Relaxed surfaces of LiIn2S3Br (Ima2)

Miller indices refer to the conventional cell with roughly a = 7.7 Å, b = 10.8 Å, c = 7.7 Å. A slab's termination, or an adsorbate's site, needn't be the most stable one. Unless it was free, the lattice is the bulk crystal's, which may come from another functional.

A (010) slab (4 Br, 8 In, 4 Li and 12 S atoms), relaxed in r2SCAN+rVV10 with the first 8 atoms held:
28
Lattice="7.6313 0 0 0 7.8302 0 0 0 25.1208" pbc="T T F"
Li 3.977 5.873 10.869
Br 1.977 5.873 12.456
S 5.738 5.873 12.536
In 7.372 0 12.56
S 5.738 1.958 12.585
In 7.372 3.915 12.56
Br 1.977 1.958 12.665
Li 3.977 1.958 14.251
Br 5.602 5.203 6.655
S 1.852 2.515 6.986
In 3.677 3.858 7.523
Li 7.054 5.688 8.95
S 3.863 0.178 9.471
In 1.903 1.796 9.482
S 3.833 3.705 9.927
S 7.623 0.06 9.97
S 7.588 3.569 10.012
In 5.636 1.792 10.083
In 5.636 5.707 15.038
S 7.588 7.484 15.109
S 7.623 3.976 15.151
S 3.833 7.62 15.194
S 3.863 4.094 15.65
In 1.903 5.711 15.638
Li 7.054 1.773 16.171
In 3.677 7.773 17.598
S 1.852 6.43 18.135
Br 5.602 1.288 18.466
